Relaxed surfaces of SbY2Te4 (R-3m)

Miller indices refer to the conventional cell with roughly a = 4.3 Å, c = 42.4 Å. A slab's termination, or an adsorbate's site, needn't be the most stable one. Unless it was free, the lattice is the bulk crystal's, which may come from another functional.

A (0001) slab (1 Sb, 4 Te and 2 Y atoms), relaxed in r2SCAN+rVV10 with the first 3 atoms held:
7
Lattice="4.514 0 0 -2.257 3.9092 0 0 0 25.553" pbc="T T F"
Te 2.257 1.303 11.082
Sb 0 0 12.777
Te 0 2.606 14.471
Te 0 0 7.642
Y 0 2.606 9.109
Y 2.257 1.303 16.444
Te 0 0 17.911
